Relaxed surfaces of Ag3Tl5Na2Mg2Hg2S14 (P21)

Miller indices refer to the conventional cell with roughly a = 8.4 Å, b = 6.8 Å, c = 25.3 Å, beta = 94.8°. A slab's termination, or an adsorbate's site, needn't be the most stable one. Unless it was free, the lattice is the bulk crystal's, which may come from another functional.

A (10-2) slab (12 Ag, 8 Hg, 8 Mg, 8 Na, 56 S and 20 Tl atoms), relaxed in r2SCAN:
112
Lattice="6.826 0 0 0 29.1967 0 0 0 27.1352" pbc="T T F"
S 3.993 0.07 7.019
Na 6.708 0.015 7.22
Na 6.713 20.602 7.248
S 4.191 4.325 7.278
S 3.978 20.67 7.367
S 4.283 24.888 7.391
S 4.196 16.484 7.471
S 4.228 8.445 7.576
S 4.169 12.418 7.586
Ag 6.501 4.231 8.079
Ag 6.508 16.492 8.242
Hg 6.454 12.437 8.288
Tl 6.591 24.94 8.278
Tl 3.553 2.065 8.391
Hg 6.526 8.397 8.373
Ag 3.593 27.252 8.369
S 0.919 2.143 8.612
S 0.863 22.741 8.648
Tl 3.476 22.784 8.644
Tl 3.501 6.259 8.73
Mg 3.535 14.494 8.722
Tl 3.477 18.525 8.712
S 0.962 27.075 8.654
Mg 3.502 10.444 8.841
S 1.034 14.458 8.846
S 0.874 18.626 8.817
S 0.901 6.264 8.924
S 1.02 10.428 9.063
S 4.332 27.075 10.842
S 4.296 2.232 10.86
Tl 0.003 2.181 10.969
S 4.443 6.273 11.132
S 4.46 10.397 11.132
S 4.342 14.501 11.086
Ag 0.036 22.834 11.102
S 4.306 22.961 11.056
Tl 0.054 27.248 11.099
Tl 0.081 14.516 11.248
S 4.268 18.652 11.158
Tl 6.809 18.673 11.189
Mg 0.092 6.235 11.256
Mg 0.1 10.398 11.369
S 0.885 25.051 12.102
Na 3.457 0.065 12.18
Ag 3.419 4.195 12.208
Tl 3.445 25.104 12.162
S 0.88 4.18 12.34
Hg 3.467 8.334 12.3
Hg 3.469 12.464 12.349
Ag 3.452 16.551 12.297
S 0.737 0.115 12.355
S 0.886 8.292 12.373
S 0.911 16.606 12.404
S 0.893 12.429 12.507
S 0.702 20.785 12.485
Na 3.431 20.843 12.474
S 4.306 4.075 14.628
Na 0.018 24.857 14.661
S 4.115 24.916 14.65
S 4.324 29.094 14.732
Hg 0.056 4.039 14.787
Hg 0.054 8.17 14.835
S 4.299 8.212 14.763
S 4.293 12.323 14.795
S 4.15 16.388 14.78
Ag 0.039 29.15 14.839
Ag 0.006 12.309 14.927
Na 0.044 16.438 14.955
Tl 0.032 20.596 14.974
S 4.298 20.65 15.033
Mg 3.513 6.106 15.766
Tl 3.494 1.988 15.887
Mg 3.505 10.269 15.879
Tl 3.396 27.028 15.947
S 0.929 2.003 16.049
S 1.047 6.106 16.003
S 1.03 10.231 16.004
Tl 3.467 18.452 16.037
Ag 3.449 22.867 16.033
S 0.855 27.049 15.977
S 0.893 22.739 16.079
Tl 3.416 14.323 16.166
S 0.883 14.271 16.275
S 0.919 18.625 16.293
S 4.433 6.076 18.072
S 4.314 10.239 18.211
S 4.447 2.045 18.29
Mg 0.089 6.059 18.295
S 4.287 27.075 18.318
Mg 0.121 2.01 18.414
Tl 0.088 10.245 18.405
Tl 0.064 27.175 18.423
S 4.332 14.36 18.524
S 4.375 18.626 18.481
Tl 0.063 22.917 18.491
S 4.276 22.96 18.488
Tl 0.14 14.439 18.744
Hg 3.041 4.067 18.847
Hg 3.113 8.107 18.763
Ag 0.18 18.449 18.767
Ag 3.094 0.012 18.893
Tl 3.178 20.76 18.858
Ag 3.088 12.273 19.057
S 0.756 4.086 19.549
S 0.815 8.059 19.559
S 0.783 0.02 19.664
S 0.87 20.813 19.744
S 0.565 25.03 19.769
S 0.778 12.178 19.857
Na 3.295 16.488 19.915
Na 3.3 25.099 19.887
S 0.58 16.434 20.116

A (10-1) slab (12 Ag, 8 Hg, 8 Mg, 8 Na, 56 S and 20 Tl atoms), relaxed in r2SCAN:
112
Lattice="6.826 0 0 0 26.0051 0 0 0 31.2563" pbc="T T F"
S 4.221 17.055 7.613
S 4.281 2.558 7.757
S 0.885 19.709 8.111
S 0.581 5.111 8.219
Ag 6.559 17.522 8.215
Na 3.299 5.021 8.333
Tl 6.679 2.815 8.45
S 4.182 13.171 8.721
Tl 3.205 18.984 8.703
S 4.164 24.428 8.663
Tl 3.484 0.689 9.229
S 0.86 0.712 9.337
Mg 3.513 15.419 9.301
S 1.016 15.592 9.316
Hg 6.467 13.488 9.367
Ag 6.392 24.557 9.62
S 4.244 9.434 9.867
Tl 6.822 20.401 10.415
Mg 3.498 11.688 10.519
S 4.251 20.365 10.505
Ag 0.143 5.375 10.646
Hg 6.562 9.584 10.634
S 1.012 11.763 10.688
Na 3.406 22.982 10.736
S 4.338 5.506 10.842
S 0.691 22.785 11.005
S 4.312 16.283 11.501
Tl 3.478 7.739 11.643
Tl 0.057 16.32 11.62
S 0.895 7.676 11.738
S 4.147 1.317 11.785
Na 0.088 1.263 11.916
S 0.926 18.651 12.083
Ag 3.484 18.614 12.228
Tl 3.491 3.672 12.425
S 0.909 3.814 12.501
S 4.446 12.357 12.709
Mg 0.09 12.396 12.906
Hg 3.468 14.689 13.326
S 4.292 23.24 13.324
S 0.879 14.677 13.411
Tl 0.011 23.271 13.466
Ag 3.545 25.687 13.612
S 4.443 8.402 13.925
S 0.957 25.597 13.858
Mg 0.092 8.334 13.976
S 0.882 10.64 14.441
Hg 3.467 10.72 14.435
Na 0.041 19.221 14.581
S 4.148 19.249 14.59
S 4.308 4.391 14.749
Tl 0.028 4.347 14.812
Tl 3.438 21.672 15.13
S 0.886 21.688 15.234
Ag 3.435 6.647 15.49
S 0.888 6.672 15.587
S 4.301 15.284 15.669
Ag 0.022 15.308 15.766
S 4.299 0.268 16.022
Tl 0.025 0.284 16.126
Tl 3.441 17.609 16.444
S 0.895 17.565 16.507
S 0.735 2.707 16.666
Na 3.454 2.735 16.675
Hg 0.054 11.236 16.822
S 4.295 11.316 16.815
S 1.03 13.553 17.331
Mg 3.505 13.622 17.28
S 4.37 22.364 17.398
Ag 0.132 22.274 17.644
S 4.292 7.278 17.846
Tl 3.424 24.69 17.79
Hg 0.055 7.267 17.93
S 0.879 24.721 17.932
Mg 3.503 9.559 18.35
S 1.033 9.599 18.548
S 4.322 18.142 18.755
Tl 0.078 18.284 18.831
Ag 0.071 3.342 19.028
S 4.339 3.305 19.173
Na 3.501 20.693 19.34
S 4.308 14.28 19.519
S 0.734 20.639 19.471
Tl 3.47 5.636 19.636
Tl 0.065 14.217 19.613
S 0.899 5.673 19.755
S 4.104 25.176 20.251
S 0.925 16.45 20.414
Na 6.819 24.979 20.521
S 4.425 10.193 20.568
Hg 3.149 12.372 20.622
Ag 3.556 16.581 20.611
Mg 0.085 10.268 20.738
S 0.838 1.591 20.752
Tl 3.409 1.554 20.842
S 0.831 12.522 21.389
Ag 2.979 23.404 21.636
S 4.429 6.364 21.94
Hg 3.054 8.468 21.889
S 4.273 21.244 21.919
Mg 0.1 6.537 21.955
Tl 0.071 21.267 22.027
S 0.769 8.785 22.536
Tl 6.618 2.972 22.553
S 0.751 23.533 22.593
Tl 3.266 19.141 22.806
Na 6.712 16.935 22.924
Ag 3.146 4.433 23.041
S 3.994 16.845 23.037
S 4.298 2.246 23.145
S 0.868 19.398 23.499
S 0.808 4.901 23.643

A (101) slab (12 Ag, 8 Hg, 8 Mg, 8 Na, 56 S and 20 Tl atoms), relaxed in r2SCAN with the first 52 atoms held:
112
Lattice="6.826 0 0 0 27.3713 0 0 0 30.5984" pbc="T T F"
S 0.853 21.945 11.842
Tl 3.406 21.962 11.823
Tl 0.022 15.333 12.105
S 4.28 15.358 12.052
S 0.855 26.012 12.137
Tl 3.406 26.057 12.111
Tl 3.424 2.915 12.698
S 0.872 2.987 12.681
S 4.096 19.644 12.729
Na 6.795 19.58 12.745
S 4.283 23.921 13.196
S 0.818 7.118 13.317
Ag 3.367 7.079 13.3
Ag 0.006 23.886 13.252
S 4.088 0.623 13.663
Na 6.798 0.652 13.667
Mg 3.439 11.123 13.927
S 0.965 11.213 13.983
S 4.275 4.836 14.112
Tl 0 4.843 14.177
Hg 3.398 15.108 14.453
S 0.825 15.151 14.542
S 4.238 8.964 14.809
Hg 6.811 9.008 14.897
S 0.861 19.28 15.239
Tl 3.413 19.273 15.174
S 4.378 12.903 15.368
Mg 0.026 12.992 15.424
S 0.675 23.493 15.688
Na 3.385 23.464 15.684
S 4.231 16.998 16.034
Ag 3.419 0.23 16.099
Ag 6.78 17.037 16.051
S 0.87 0.194 16.155
S 0.683 4.472 16.622
Na 3.382 4.536 16.606
S 4.285 21.129 16.67
Tl 0.011 21.201 16.653
Tl 3.435 8.783 17.246
Tl 6.819 25.43 17.24
S 4.268 25.475 17.213
S 0.867 8.757 17.299
S 4.266 2.171 17.509
Tl 6.819 2.153 17.527
S 0.83 12.716 17.758
Hg 3.413 12.795 17.767
Ag 0.019 6.459 18.06
S 4.302 6.547 18.101
S 0.981 16.754 18.38
Mg 3.454 16.78 18.381
Mg 0.041 10.591 18.734
S 4.394 10.617 18.735
S 0.855 16.217 7.287
Na 3.299 20.362 7.68
S 0.568 20.343 7.825
Tl 3.172 15.918 8.149
S 0.796 24.382 8.255
S 4.21 13.723 8.383
S 0.576 1.23 8.592
Ag 6.549 14.461 8.618
Na 3.289 1.304 8.725
Tl 0.047 18.123 8.844
S 4.264 18.068 8.798
Ag 3.128 24.321 9.019
S 4.287 22.145 9.448
S 0.755 5.547 9.469
Tl 0.048 22.302 9.453
Tl 0.119 26.447 9.7
S 4.307 26.373 9.771
S 0.705 9.457 9.939
Tl 3.062 5.399 10.129
Ag 0.203 3.058 10.177
S 4.389 3.31 10.338
S 0.978 13.497 10.618
Hg 2.999 9.474 10.657
Mg 3.455 13.475 10.691
S 4.396 7.402 10.91
Mg 0.038 7.333 10.96
S 0.896 17.555 11.19
Ag 3.462 17.687 11.223
Hg 0.061 11.237 11.559
S 4.275 11.388 11.659
S 0.937 20.904 19.023
Hg 6.714 14.626 19.146
Ag 3.572 21.267 19.096
S 4.186 14.629 19.406
S 0.9 25.149 19.584
S 4.238 18.677 19.738
Tl 3.534 25.083 19.661
Tl 6.823 18.706 19.773
Tl 3.463 1.839 19.901
S 0.877 1.999 19.903
Ag 6.545 27.194 20.338
Tl 3.471 6.021 20.47
S 0.85 6.076 20.5
Na 6.718 22.866 20.683
S 4.002 22.952 20.808
S 0.853 10.333 21.025
Ag 3.43 10.189 21.093
S 4.215 27.141 21.108
Tl 6.536 8.147 21.252
S 3.981 3.807 21.51
S 0.973 14.26 21.623
Na 6.712 3.789 21.655
Mg 3.448 14.049 21.782
Hg 3.21 17.605 21.788
S 4.216 7.918 22.043
Hg 6.263 12.424 22.113
S 0.83 18.292 22.186
Mg 6.572 16.177 22.442
S 4.062 11.942 22.78
S 4.326 15.896 23.14

A (100) slab (12 Ag, 8 Hg, 8 Mg, 8 Na, 56 S and 20 Tl atoms), relaxed in r2SCAN:
112
Lattice="6.826 0 0 0 25.3347 0 0 0 31.074" pbc="T T F"
S 4.253 19.591 7.214
Na 3.314 22.14 7.26
S 0.602 22.507 7.352
S 0.969 15.323 7.99
Tl 6.394 20.329 7.992
S 4.304 5.797 8.107
S 4.222 12.876 8.305
Mg 3.268 15.025 8.638
S 0.998 8.411 8.676
S 0.785 1.014 8.856
Hg 6.546 13.302 8.851
Tl 6.458 6.389 8.956
Ag 3.395 7.83 9.08
S 4.269 23.733 9.306
Tl 0.024 23.991 9.365
Ag 3.111 0.587 9.546
Ag 3.552 19.314 9.583
S 0.963 19.059 9.679
Tl 0.044 16.704 9.935
S 4.295 16.755 9.966
Mg 3.526 11.931 10.44
Na 3.419 4.888 10.516
S 4.337 9.618 10.618
S 1.053 12.079 10.615
Hg 0.123 9.638 10.688
S 0.714 4.854 10.774
S 4.25 2.336 10.925
Tl 6.823 2.398 10.864
Tl 3.398 22.936 11.576
S 0.843 22.99 11.562
Na 0.03 20.432 11.836
S 4.12 20.471 11.762
S 0.871 15.711 12.178
Hg 3.462 15.699 12.174
S 4.448 13.305 12.297
Mg 0.094 13.374 12.475
Ag 0.049 6.204 12.827
S 4.304 6.228 12.798
Tl 3.489 8.646 12.839
S 0.927 8.633 12.926
S 0.847 1.4 13.071
Tl 3.395 1.435 13.139
S 4.279 24.386 13.471
Ag 0.012 24.367 13.552
Tl 3.454 19.457 14.044
S 4.305 17.036 14.182
Ag 0.031 17.073 14.175
S 0.902 19.47 14.166
S 0.898 12.33 14.548
Hg 3.478 12.367 14.485
Mg 0.094 10.007 14.771
S 4.45 10.003 14.777
Tl 3.457 5.185 14.961
S 0.897 5.265 15.05
Na 0.002 2.719 15.263
S 4.092 2.708 15.26
S 0.679 23.346 15.814
Na 3.415 23.335 15.811
S 4.311 20.789 16.024
Tl 0.044 20.869 16.113
Mg 3.507 16.048 16.303
S 1.037 16.051 16.297
S 4.311 13.724 16.526
Hg 0.065 13.688 16.589
S 4.315 6.584 16.908
S 0.892 9.018 16.892
Ag 3.444 8.981 16.899
Tl 0.041 6.597 17.03
Ag 3.425 1.688 17.522
S 0.866 1.669 17.603
Tl 6.808 24.619 17.935
S 4.26 24.654 18.003
S 4.34 17.421 18.148
Tl 0.076 17.408 18.235
Ag 3.462 19.85 18.247
S 0.891 19.827 18.276
Mg 3.507 12.681 18.599
S 1.035 12.749 18.777
S 4.284 10.344 18.896
Hg 0.049 10.355 18.9
Na 3.443 5.622 19.238
S 0.707 5.584 19.312
S 4.256 3.064 19.512
Tl 6.811 3.118 19.498
S 0.837 23.718 20.149
Tl 3.41 23.657 20.21
S 4.127 21.2 20.3
Hg 3.536 16.416 20.386
S 4.466 13.976 20.459
S 0.924 16.436 20.456
Mg 0.113 14.124 20.634
Na 0.006 21.166 20.558
S 0.882 9.3 21.108
Tl 3.457 9.35 21.139
S 4.376 6.995 21.395
Ag 6.524 0.133 21.528
Ag 0.139 6.74 21.491
Tl 3.437 2.063 21.709
S 0.856 2.321 21.768
Ag 6.808 18.225 21.994
Tl 3.045 19.665 22.118
Hg 3.133 12.752 22.223
S 4.198 25.04 22.218
Mg 6.681 11.029 22.436
S 4.411 17.643 22.398
S 0.809 13.178 22.769
S 0.891 20.257 22.967
Tl 2.981 5.725 23.082
S 4.382 10.731 23.084
S 4.015 3.547 23.722
Na 6.727 3.914 23.814
S 0.84 6.463 23.86
